Relaxed structures from a DFT study of the (110) twin boundary in B20 CoSi

They can include metastable forms and reference structures, such as a clean host or a free molecule. Learned potentials proposed many of the starting structures, and made any amorphous part.

The boundary's supercell (124 Co and 124 Si atoms), relaxed in r2SCAN:
248
Lattice="8.7648 6.1976 0 -8.7648 6.1976 0 0 0 24.7909" pbc="T T T"
Co -2.26 2.968 0.403
Co 2.116 2.971 0.377
Si -5.333 4.842 0.364
Si -0.939 4.846 0.398
Si 3.432 4.842 0.364
Co -2.26 9.166 0.403
Co 2.116 9.168 0.377
Si -0.939 11.044 0.398
Si -0.124 2.323 0.969
Si -4.5 8.508 0.964
Si -0.124 8.521 0.969
Si 4.265 8.508 0.964
Si -6.71 6.965 1.37
Si -2.307 6.98 1.386
Si 2.055 6.965 1.37
Si 6.458 6.98 1.385
Si -3.113 4.45 1.936
Si 1.247 4.463 1.945
Si 5.652 4.45 1.936
Co -4.465 6.316 1.917
Co 4.299 6.316 1.917
Si 1.247 10.661 1.945
Co -0.07 0.127 1.968
Co -0.07 6.325 1.968
Co -5.379 3.849 2.528
Co 3.386 3.849 2.528
Co -0.974 3.875 2.599
Co -0.974 10.073 2.598
Co 1.185 2.36 2.801
Co 1.185 8.557 2.801
Co -3.183 2.334 2.86
Co -3.183 8.532 2.86
Si -5.387 7.952 3.429
Si 3.378 7.952 3.429
Co -6.575 6.055 3.511
Co -2.262 6.078 3.508
Co 2.19 6.055 3.512
Co 6.502 6.078 3.508
Si -0.889 1.724 3.565
Si -0.889 7.921 3.565
Si -4.517 5.31 3.958
Si 4.248 5.31 3.958
Si -0.127 5.455 4.101
Si -0.127 11.652 4.101
Si 2.09 3.824 4.474
Si -2.249 3.914 4.485
Si 2.09 10.021 4.474
Si -2.249 10.112 4.485
Co 4.303 3.123 4.989
Co -0.013 3.159 5.04
Co 4.303 9.32 4.99
Co -0.013 9.357 5.04
Si -3.059 7.622 5.124
Si 5.706 7.622 5.124
Co -3.381 5.476 5.774
Co 5.385 5.475 5.774
Si -5.477 6.84 5.814
Si 3.288 6.841 5.814
Co -1.095 6.95 5.812
Co 7.67 6.95 5.812
Co -7.575 5.476 5.851
Co 1.19 5.477 5.851
Si 0.868 1.425 6.502
Si 0.868 7.623 6.502
Co 2.269 3.125 6.637
Co -2.178 3.159 6.585
Co 2.269 9.322 6.637
Co -2.178 9.357 6.585
Si 0.058 3.915 7.139
Si 0.058 10.113 7.139
Si -4.282 3.825 7.152
Si 4.482 3.825 7.152
Si -2.064 5.456 7.523
Si 6.701 5.455 7.523
Si -6.441 5.311 7.668
Si 2.324 5.312 7.668
Si -1.301 1.724 8.06
Co -4.382 6.057 8.112
Co 0.071 6.079 8.119
Co 4.383 6.057 8.112
Si -1.301 7.922 8.06
Co 0.071 12.277 8.119
Si -5.571 7.954 8.197
Si 3.194 7.954 8.198
Co 0.991 2.335 8.767
Co 0.991 8.533 8.768
Co -3.376 8.559 8.823
Co 5.388 8.559 8.823
Co -1.214 3.877 9.026
Co -1.214 10.075 9.026
Co 3.183 3.85 9.099
Co 3.183 10.047 9.099
Si -3.439 4.465 9.676
Si 0.922 4.451 9.693
Si 5.326 4.465 9.676
Co -6.492 6.319 9.71
Co -2.12 6.325 9.655
Co 2.273 6.318 9.71
Co 6.645 6.325 9.655
Si 0.922 10.649 9.693
Si 0.119 0.782 10.243
Si 0.119 6.98 10.243
Si -4.249 6.968 10.252
Si 4.516 6.968 10.252
Si -2.061 2.324 10.649
Si -2.061 8.522 10.649
Si 2.302 2.312 10.669
Si 2.302 8.51 10.669
Co 0.073 2.968 11.23
Si -1.248 4.846 11.227
Co -4.311 9.172 11.242
Co 0.073 9.166 11.23
Co 4.454 9.172 11.242
Si -1.248 11.044 11.227
Si -5.627 4.845 11.262
Si 3.138 4.845 11.262
Co -3.379 5.427 11.881
Co 0.989 5.425 11.893
Co 5.386 5.427 11.881
Co 0.989 11.623 11.893
Co -5.582 6.969 12.143
Co -1.191 6.972 12.126
Co 3.183 6.969 12.143
Co 7.574 6.972 12.126
Si 0.939 1.351 12.793
Co -2.116 3.227 12.772
Co 2.26 3.229 12.798
Si 0.939 7.549 12.793
Si -3.432 7.553 12.76
Si 5.333 7.553 12.76
Co -2.116 9.425 12.773
Co 2.26 9.427 12.798
Si -4.265 3.887 13.359
Si 0.124 3.875 13.365
Si 4.5 3.887 13.359
Si 0.124 10.072 13.365
Si -6.458 5.415 13.781
Si -2.055 5.43 13.766
Si 2.307 5.415 13.781
Si 6.71 5.43 13.766
Si -1.247 1.734 14.341
Co -4.299 6.079 14.313
Co 4.465 6.079 14.312
Si -5.652 7.945 14.331
Si -1.247 7.932 14.341
Si 3.113 7.945 14.331
Co 0.07 6.071 14.364
Co 0.07 12.268 14.364
Co -3.386 8.547 14.923
Co 5.379 8.547 14.923
Co 0.974 2.322 14.994
Co 0.974 8.52 14.994
Co -1.185 3.838 15.196
Co -1.185 10.035 15.196
Co 3.183 3.863 15.255
Co 3.183 10.061 15.255
Si -3.378 4.443 15.825
Si 5.387 4.443 15.825
Co -6.502 6.317 15.903
Co -2.19 6.34 15.907
Co 2.262 6.317 15.903
Co 6.575 6.34 15.907
Si 0.889 4.474 15.96
Si 0.889 10.672 15.96
Si -4.248 7.085 16.354
Si 4.517 7.085 16.354
Si 0.127 0.743 16.497
Si 0.127 6.94 16.497
Si 2.249 2.283 16.881
Si -2.09 2.374 16.869
Si 2.249 8.481 16.881
Si -2.09 8.571 16.869
Co 0.013 3.039 17.435
Co -4.303 3.075 17.385
Co 0.013 9.236 17.435
Co -4.303 9.272 17.385
Si -5.706 4.773 17.52
Si 3.059 4.773 17.519
Co -7.67 5.445 18.207
Co 1.095 5.445 18.208
Si -3.288 5.555 18.21
Si 5.477 5.555 18.209
Co -5.385 6.92 18.17
Co -1.19 6.919 18.247
Co 3.381 6.92 18.17
Co 7.575 6.919 18.246
Si -0.868 4.773 18.897
Si -0.868 10.97 18.897
Co 2.178 3.038 18.98
Co -2.269 3.073 19.032
Co 2.178 9.236 18.98
Co -2.269 9.271 19.032
Si -0.058 2.282 19.535
Si -0.058 8.48 19.535
Si -4.482 8.571 19.547
Si 4.282 8.571 19.548
Si -6.701 6.94 19.919
Si 2.064 6.94 19.919
Si -2.324 7.084 20.064
Si 6.441 7.084 20.064
Co -0.071 0.118 20.514
Si 1.301 4.473 20.455
Co -4.383 6.338 20.508
Co -0.071 6.316 20.514
Co 4.382 6.338 20.507
Si 1.301 10.671 20.455
Si -3.194 4.441 20.593
Si 5.571 4.441 20.593
Co -5.388 3.836 21.218
Co 3.376 3.836 21.218
Co -0.991 3.863 21.163
Co -0.991 10.06 21.163
Co 1.214 2.321 21.422
Co 1.214 8.518 21.422
Co -3.183 2.348 21.494
Co -3.183 8.545 21.495
Si -0.922 1.747 22.089
Co -6.645 6.07 22.051
Co -2.273 6.077 22.106
Co 2.12 6.07 22.051
Co 6.492 6.077 22.106
Si -5.326 7.93 22.072
Si -0.922 7.944 22.089
Si 3.439 7.93 22.071
Si -4.516 5.427 22.648
Si -0.119 5.415 22.638
Si 4.249 5.427 22.648
Si -0.119 11.613 22.638
Si 2.061 3.873 23.044
Si 2.061 10.071 23.044
Si -2.302 3.885 23.064
Si -2.302 10.083 23.064
Si 1.248 1.351 23.622
Co -4.454 3.223 23.637
Co -0.073 3.23 23.625
Co 4.311 3.223 23.637
Si 1.248 7.549 23.622
Co -0.073 9.427 23.625
Si -3.138 7.55 23.657
Si 5.627 7.55 23.657
Co -0.989 0.772 24.288
Co -5.386 6.968 24.276
Co -0.989 6.97 24.288
Co 3.379 6.968 24.276
Co -7.574 5.423 24.521
Co -3.183 5.426 24.538
Co 1.191 5.423 24.521
Co 5.582 5.426 24.538

The cleaved cell (62 Co and 62 Si atoms, net moment 4.5 μB), relaxed in r2SCAN:
124
Lattice="8.7648 0 0 0 6.1976 0 0 0 37.7909" pbc="T T F"
Si 2.264 5.585 6.661
Si 6.645 5.586 6.659
Si 3.174 1.794 7.223
Si 7.55 1.796 7.214
Co 0.048 6.135 7.283
Co 4.434 6.131 7.282
Co 1.006 2.271 7.892
Co 5.39 2.272 7.889
Co 3.145 3.908 8.075
Co 7.532 3.908 8.074
Si 0.917 4.442 8.605
Si 5.299 4.442 8.605
Co 2.242 0.13 8.833
Co 6.623 0.129 8.837
Si 0.107 0.769 9.372
Si 4.483 0.777 9.372
Si 2.32 2.343 9.724
Si 6.7 2.346 9.714
Co 0.067 2.983 10.28
Co 4.451 2.999 10.281
Si 3.124 4.845 10.297
Si 7.515 4.84 10.295
Co 0.987 5.426 10.976
Co 5.383 5.434 10.963
Co 3.162 0.78 11.24
Co 7.554 0.782 11.235
Si 5.312 1.364 11.833
Co 6.646 3.225 11.834
Si 0.937 1.353 11.858
Co 2.254 3.228 11.856
Si 0.121 3.873 12.423
Si 4.488 3.892 12.424
Si 2.307 5.413 12.848
Si 6.695 5.429 12.842
Si 7.502 1.743 13.42
Si 3.118 1.758 13.4
Co 4.452 6.078 13.396
Co 0.062 6.089 13.458
Co 5.373 2.362 13.995
Co 0.965 2.309 14.095
Co 3.168 3.87 14.336
Co 7.595 3.857 14.269
Si 5.37 4.447 14.905
Co 2.24 0.122 14.996
Co 6.583 0.128 14.992
Si 0.889 4.475 15.039
Si 4.525 0.895 15.429
Si 0.108 0.748 15.585
Si 6.661 2.382 15.946
Si 2.255 2.296 15.966
Co 0 3.051 16.529
Co 4.454 3.074 16.483
Si 3.072 4.788 16.603
Co 3.39 0.742 17.254
Co 7.578 0.742 17.344
Co 1.101 5.474 17.3
Si 5.484 5.564 17.295
Si 7.894 4.788 17.995
Co 2.202 3.051 18.069
Co 6.512 3.075 18.114
Si 8.711 2.296 18.632
Si 4.306 2.382 18.651
Si 2.095 0.747 19.014
Si 6.44 0.894 19.165
Co 4.384 0.132 19.61
Co 8.725 0.124 19.601
Si 1.313 4.476 19.559
Si 5.594 4.447 19.69
Co 3.375 3.855 20.323
Co 7.798 3.872 20.257
Co 1.236 2.311 20.504
Co 5.595 2.359 20.6
Co 2.134 6.09 21.141
Si 3.465 1.743 21.184
Si 7.849 1.76 21.198
Co 6.515 6.085 21.201
Si 8.66 5.42 21.745
Si 4.269 5.436 21.758
Si 2.082 3.876 22.164
Si 6.478 3.894 22.162
Si 1.262 1.356 22.738
Co 4.323 3.237 22.747
Co 8.712 3.235 22.726
Si 5.645 1.364 22.762
Co 3.399 0.778 23.383
Co 7.797 0.78 23.393
Co 1.214 5.429 23.627
Co 5.596 5.436 23.64
Co 2.125 2.971 24.295
Co 6.522 2.979 24.293
Si 3.452 4.849 24.274
Si 7.837 4.853 24.271
Si 4.271 2.326 24.867
Si 8.658 2.329 24.865
Si 2.08 0.783 25.262
Si 6.469 0.783 25.266
Co 4.325 0.131 25.845
Si 1.273 4.465 25.835
Si 5.648 4.462 25.827
Co 8.71 0.122 25.866
Co 3.404 3.882 26.46
Co 7.811 3.896 26.483
Co 1.177 2.336 26.748
Co 5.6 2.335 26.725
Si 3.454 1.757 27.419
Co 2.168 6.139 27.4
Co 6.526 6.089 27.404
Si 7.826 1.761 27.461
Si 4.276 5.411 27.94
Si 8.664 5.45 27.972
Si 6.487 3.883 28.326
Si 2.116 3.894 28.362
Co 4.355 3.186 28.838
Co 8.746 3.212 28.947
Si 5.57 1.307 29.202
Si 1.342 1.385 29.194
Co 7.766 0.818 29.619
Co 5.487 5.346 29.781
Co 1.178 5.438 29.761
Co 6.576 3.023 30.378
Si 7.877 4.852 30.442
Si 3.314 5.27 30.399
Co 2.24 3.173 30.493
Si 4.496 3.306 31.132

The cleaved cell (62 Co and 62 Si atoms, net moment 1.3 μB), relaxed in r2SCAN:
124
Lattice="8.7648 0 0 0 6.1976 0 0 0 37.7909" pbc="T T F"
Si 2.247 5.563 6.556
Si 7.451 1.745 7.096
Si 3.158 1.793 7.137
Co 0.074 6.134 7.176
Co 4.369 6.145 7.153
Co 0.967 2.241 7.784
Co 5.388 2.277 7.801
Co 3.157 3.902 7.962
Co 7.566 3.897 7.985
Si 5.316 4.452 8.428
Si 0.955 4.415 8.487
Co 6.627 0.103 8.64
Co 2.231 0.127 8.752
Si 4.491 0.776 9.239
Si 0.094 0.756 9.272
Si 2.324 2.34 9.606
Si 6.685 2.335 9.59
Si 7.517 4.848 10.15
Co 0.055 2.974 10.177
Co 4.452 3.019 10.191
Si 3.122 4.839 10.179
Co 5.408 5.429 10.845
Co 0.976 5.425 10.872
Co 3.169 0.77 11.12
Co 7.537 0.793 11.109
Si 0.939 1.348 11.747
Si 5.301 1.364 11.72
Co 2.248 3.222 11.748
Co 6.642 3.217 11.71
Si 0.119 3.869 12.313
Si 4.486 3.89 12.314
Si 2.309 5.407 12.736
Si 6.693 5.428 12.732
Si 7.501 1.739 13.315
Si 3.116 1.753 13.288
Co 0.058 6.084 13.34
Co 4.452 6.074 13.28
Co 5.372 2.357 13.884
Co 0.963 2.306 13.982
Co 3.168 3.865 14.225
Co 7.591 3.852 14.153
Si 5.368 4.442 14.793
Co 2.24 0.117 14.883
Co 6.582 0.124 14.881
Si 0.886 4.471 14.926
Si 4.522 0.89 15.316
Si 0.109 0.743 15.472
Si 6.659 2.376 15.835
Si 2.254 2.29 15.853
Co -0.001 3.046 16.415
Co 4.453 3.069 16.37
Si 3.071 4.783 16.49
Co 3.388 0.737 17.141
Co 7.577 0.736 17.231
Co 1.099 5.468 17.186
Si 5.482 5.559 17.185
Si 7.893 4.783 17.882
Co 2.2 3.047 17.956
Co 6.511 3.07 18.001
Si 8.709 2.291 18.518
Si 4.304 2.376 18.538
Si 2.093 0.742 18.901
Si 6.44 0.89 19.053
Si 1.31 4.471 19.446
Co 4.384 0.126 19.496
Co 8.723 0.119 19.489
Si 5.594 4.442 19.579
Co 7.796 3.867 20.145
Co 3.373 3.849 20.209
Co 1.234 2.303 20.39
Co 5.593 2.355 20.487
Co 2.132 6.085 21.027
Si 3.462 1.736 21.069
Si 7.848 1.754 21.088
Co 6.512 6.078 21.089
Si 4.269 5.432 21.645
Si 8.656 5.416 21.637
Si 2.075 3.873 22.047
Si 6.481 3.889 22.055
Si 1.26 1.354 22.628
Si 5.645 1.356 22.65
Co 4.324 3.231 22.625
Co 8.708 3.233 22.616
Co 3.396 0.773 23.269
Co 7.795 0.776 23.278
Co 1.209 5.426 23.517
Co 5.601 5.429 23.532
Si 3.449 4.846 24.148
Co 2.136 2.975 24.166
Co 6.517 2.969 24.186
Si 7.841 4.847 24.186
Si 4.274 2.32 24.738
Si 8.653 2.326 24.752
Si 2.076 0.768 25.163
Si 6.478 0.78 25.157
Co 4.317 0.113 25.729
Si 1.261 4.465 25.728
Si 5.669 4.451 25.721
Co 8.718 0.124 25.759
Co 3.411 3.877 26.348
Co 7.8 3.878 26.399
Co 5.554 2.313 26.628
Co 1.202 2.358 26.575
Si 3.387 1.764 27.233
Si 7.9 1.723 27.337
Co 2.222 6.049 27.346
Co 6.484 6.093 27.27
Si 4.301 5.345 27.803
Si 8.686 5.46 27.896
Si 2.053 3.823 28.231
Si 6.487 3.893 28.26
Co 4.344 3.169 28.768
Co 8.721 3.18 28.843
Si 5.645 1.391 28.956
Co 7.679 0.74 29.426
Si 3.034 0.781 29.573
Co 5.435 5.456 29.661
Co 1.152 5.347 29.761
Co 2.215 2.935 30.244
Si 0.752 1.33 30.304
Co 6.616 3.032 30.342
Si 7.613 5.021 30.4
Si 3.57 4.621 30.504
Si 0.303 3.493 31.235

One form of the boundary (62 Co and 62 Si atoms, net moment 8.7 μB), relaxed in r2SCAN:
124
Lattice="8.7648 0 0 0 6.1976 0 0 0 24.8536" pbc="T T T"
Co 2.123 2.965 0.382
Co 6.517 2.97 0.403
Si 3.446 4.841 0.366
Si 7.831 4.849 0.389
Si 4.279 2.31 0.967
Si 8.65 2.328 0.963
Si 2.071 0.767 1.368
Si 6.463 0.785 1.382
Co 4.315 0.121 1.926
Si 5.652 4.446 1.929
Si 1.266 4.462 1.943
Co 8.703 0.115 1.986
Co 3.394 3.846 2.528
Co 7.804 3.896 2.624
Co 1.178 2.35 2.804
Co 5.6 2.333 2.871
Si 3.397 1.758 3.437
Co 2.188 6.072 3.518
Co 6.528 6.081 3.527
Si 7.881 1.729 3.568
Si 4.244 5.309 3.962
Si 8.662 5.458 4.113
Si 2.108 3.823 4.477
Si 6.515 3.909 4.497
Co 4.315 3.129 5.014
Si 5.698 1.417 5.134
Co 0.004 3.153 5.059
Si 3.288 0.643 5.83
Co 7.67 0.731 5.829
Co 5.381 5.464 5.785
Co 1.194 5.464 5.873
Si 0.877 1.417 6.524
Co 2.26 3.13 6.645
Co 6.571 3.153 6.599
Si 4.466 3.823 7.182
Si 0.06 3.909 7.161
Si 6.677 5.458 7.544
Si 2.33 5.31 7.696
Si 7.459 1.729 8.089
Co 0.046 6.08 8.131
Co 4.386 6.073 8.14
Si 3.176 1.758 8.222
Co 0.973 2.333 8.787
Co 5.398 2.349 8.853
Co 7.536 3.896 9.033
Co 3.176 3.846 9.13
Co 2.257 0.12 9.733
Co 6.638 0.114 9.671
Si 0.922 4.445 9.73
Si 5.306 4.462 9.713
Si 0.113 0.783 10.278
Si 4.501 0.769 10.289
Si 2.291 2.311 10.695
Si 6.693 2.328 10.691
Co 0.063 2.966 11.256
Co 4.446 2.97 11.276
Si 3.125 4.843 11.293
Si 7.509 4.847 11.268
Co 0.975 5.422 11.927
Co 5.372 5.428 11.908
Co 3.167 0.771 12.173
Co 7.562 0.774 12.162
Si 0.934 1.349 12.816
Si 5.319 1.357 12.792
Co 2.248 3.228 12.83
Co 6.642 3.232 12.809
Si 0.115 3.869 13.39
Si 4.486 3.887 13.394
Si 2.302 5.412 13.808
Si 6.694 5.43 13.795
Si 7.499 1.736 14.37
Si 3.113 1.752 14.356
Co 0.062 6.082 14.413
Co 4.45 6.077 14.353
Co 5.37 2.352 14.955
Co 0.96 2.301 15.051
Co 7.587 3.847 15.231
Co 3.165 3.864 15.298
Co 6.577 0.125 15.945
Si 5.368 4.44 15.864
Co 2.237 0.116 15.954
Si 0.884 4.468 15.995
Si 4.521 0.888 16.389
Si 0.102 0.74 16.54
Si 2.25 2.289 16.924
Si 6.656 2.375 16.904
Co 4.45 3.068 17.44
Co 8.761 3.045 17.485
Si 3.067 4.781 17.561
Co 3.384 0.734 18.211
Co 7.571 0.734 18.3
Co 1.095 5.467 18.256
Si 5.477 5.555 18.256
Co 2.194 3.044 19.026
Si 7.888 4.78 18.951
Co 6.505 3.068 19.072
Si 8.705 2.289 19.588
Si 4.299 2.374 19.609
Si 2.088 0.74 19.971
Si 6.434 0.888 20.123
Si 1.306 4.469 20.516
Co 4.378 0.124 20.567
Co 8.719 0.117 20.558
Si 5.589 4.44 20.649
Co 7.792 3.865 21.214
Co 3.367 3.849 21.28
Co 1.229 2.302 21.46
Co 5.589 2.352 21.557
Si 3.459 1.736 22.14
Co 2.127 6.083 22.098
Si 7.842 1.753 22.156
Co 6.508 6.077 22.159
Si 4.264 5.428 22.716
Si 8.652 5.414 22.705
Si 2.072 3.87 23.118
Si 6.473 3.887 23.122
Si 1.255 1.351 23.695
Si 5.639 1.355 23.719
Co 4.319 3.228 23.702
Co 8.702 3.232 23.683
Co 3.392 0.769 24.335
Co 7.789 0.775 24.353
Co 1.203 5.423 24.589
Co 5.597 5.427 24.6

One form of the boundary (94 Co and 94 Si atoms, net moment 8.5 μB), relaxed in r2SCAN:
188
Lattice="8.7648 6.1976 0 -4.3824 6.1976 0 0 0 24.9343" pbc="T T T"
Co -3.174 6.971 0.234
Co 1.204 6.971 0.241
Co 5.595 6.964 0.23
Co -0.987 5.427 0.489
Co 3.406 5.425 0.498
Co 3.397 11.621 0.492
Co -0.059 2.969 1.134
Si -3.132 4.842 1.125
Si 1.258 4.849 1.139
Si 5.645 4.838 1.141
Co -0.073 9.166 1.149
Co 4.316 9.164 1.131
Si 2.083 2.319 1.721
Si 2.072 8.519 1.708
Si 6.46 8.511 1.708
Si -0.116 0.772 2.125
Si -0.124 6.976 2.125
Si 4.279 6.965 2.097
Si 3.446 4.448 2.7
Si -0.929 4.459 2.673
Co -2.269 6.323 2.68
Co 2.118 6.323 2.717
Co 6.526 6.319 2.708
Si 3.464 10.662 2.697
Co 1.203 3.879 3.313
Co 5.594 10.028 3.313
Co 1.226 10.073 3.33
Co 3.411 8.534 3.539
Co -0.986 2.365 3.555
Co -0.997 8.534 3.624
Si 1.193 1.768 4.197
Co 4.364 6.033 4.222
Si 1.218 7.965 4.225
Co -0.072 6.084 4.285
Si 5.725 7.904 4.295
Co 4.397 12.259 4.286
Si -2.297 5.321 4.732
Si 1.976 5.355 4.838
Si 6.481 5.438 4.834
Si 4.326 3.885 5.233
Si 4.349 10.089 5.242
Si -0.103 3.807 5.253
Si 3.405 7.507 5.483
Co 2.128 3.115 5.788
Co 6.539 9.335 5.828
Co 2.195 9.376 5.803
Si -0.838 7.606 5.923
Co 3.275 5.404 6.598
Co -1.146 5.46 6.561
Si -3.282 6.887 6.599
Co 1.206 6.99 6.594
Co 5.363 6.985 6.605
Co 3.352 11.66 6.631
Si 7.408 7.609 7.266
Co 0.048 3.119 7.411
Co 4.406 3.14 7.365
Co 4.401 9.368 7.397
Si 3.161 7.513 7.712
Si 2.241 10.089 7.947
Si 2.268 3.796 7.954
Si -2.116 3.904 7.961
Si 0.116 5.43 8.346
Si 4.557 5.362 8.375
Si 4.498 11.527 8.469
Co -2.199 6.074 8.902
Co 6.639 6.083 8.91
Si 0.849 7.908 8.901
Si 0.993 1.773 8.996
Co 2.216 6.025 8.973
Si 5.358 7.957 8.971
Co -1.192 2.337 9.569
Co 3.175 2.364 9.638
Co 3.163 8.539 9.659
Co 0.959 3.888 9.865
Co 5.365 3.852 9.862
Co 5.37 10.046 9.899
Co 0.076 0.127 10.514
Si -1.261 4.46 10.481
Si 3.122 4.454 10.507
Co 0.051 6.326 10.482
Co 4.457 6.322 10.488
Si 3.113 10.659 10.526
Si -2.075 6.971 11.066
Si 2.293 6.965 11.096
Si 6.699 6.979 11.073
Si 0.111 2.324 11.471
Si 0.109 8.516 11.483
Si 4.504 8.513 11.493
Co 6.655 9.166 12.049
Co 2.248 2.974 12.058
Si 0.93 4.848 12.051
Si 5.314 4.843 12.058
Co 2.25 9.163 12.065
Si 5.321 11.039 12.07
Co -1.213 5.431 12.697
Co 3.178 5.425 12.708
Co 7.556 5.424 12.701
Co 0.986 0.774 12.959
Co 0.977 6.97 12.965
Co 5.369 6.968 12.956
Co 0.066 3.231 13.599
Co 4.455 3.229 13.616
Si 3.124 7.546 13.607
Si -1.263 7.557 13.608
Si 7.515 7.553 13.592
Co 4.442 9.426 13.601
Si -2.078 3.884 14.175
Si 2.311 3.876 14.175
Si 2.3 10.076 14.189
Si 0.104 5.43 14.565
Si 4.506 5.419 14.592
Si 4.498 11.624 14.592
Co 6.652 6.072 15.147
Si 5.311 7.936 15.14
Si 0.919 1.733 15.165
Co -2.143 6.076 15.175
Co 2.264 6.072 15.184
Si 0.937 7.947 15.167
Co 3.157 2.322 15.797
Co -1.212 2.367 15.78
Co 3.179 8.516 15.78
Co 0.971 3.861 16.007
Co 5.368 10.031 16.022
Co 5.38 3.861 16.091
Si 3.164 4.431 16.692
Co 0.019 6.362 16.689
Si 3.189 10.628 16.664
Co -0.014 0.136 16.753
Si -1.343 4.491 16.762
Co 4.455 6.311 16.752
Si 6.68 7.075 17.199
Si -2.098 6.957 17.301
Si 2.406 7.04 17.305
Si 0.033 2.307 17.709
Si 0.056 8.51 17.701
Si 4.485 8.588 17.72
Si 0.977 4.888 17.95
Co 2.188 3.02 18.27
Co -2.156 3.061 18.295
Co 2.254 9.281 18.255
Si 5.221 4.789 18.39
Co 5.528 6.935 19.028
Co 1.031 0.735 19.099
Co -0.98 5.41 19.072
Co 3.176 5.405 19.061
Si 7.665 5.508 19.066
Co 1.108 6.991 19.065
Si -3.026 4.786 19.733
Co -0.024 9.255 19.833
Co -0.019 3.027 19.864
Co 4.334 9.276 19.878
Si 1.221 4.883 20.18
Si 2.141 2.306 20.414
Si 6.498 8.492 20.428
Si 2.114 8.599 20.421
Si -0.175 7.033 20.843
Si 4.266 6.965 20.813
Si -0.115 0.868 20.936
Si -0.976 4.439 21.438
Si 3.533 4.487 21.369
Co -2.256 6.312 21.377
Co 6.581 6.322 21.369
Co 2.167 6.37 21.441
Si 3.39 10.623 21.464
Co 5.574 10.059 22.036
Co 1.22 3.857 22.126
Co 1.207 10.031 22.105
Co -0.983 8.544 22.329
Co 3.423 8.507 22.333
Co -0.988 2.349 22.366
Co 4.331 6.07 22.949
Si 5.644 7.935 22.949
Si 1.269 1.736 22.993
Co -0.075 6.074 22.955
Si 1.26 7.941 22.975
Co 4.307 12.268 22.981
Si -2.316 5.416 23.54
Si 6.457 5.424 23.533
Si 2.089 5.43 23.564
Si 4.272 10.071 23.938
Si -0.122 3.882 23.96
Si 4.273 3.879 23.951
Si -0.939 1.356 24.537
Co -2.272 3.229 24.516
Co 2.132 3.232 24.532
Si 3.452 7.548 24.518
Si -0.932 7.552 24.525
Co 2.134 9.421 24.526
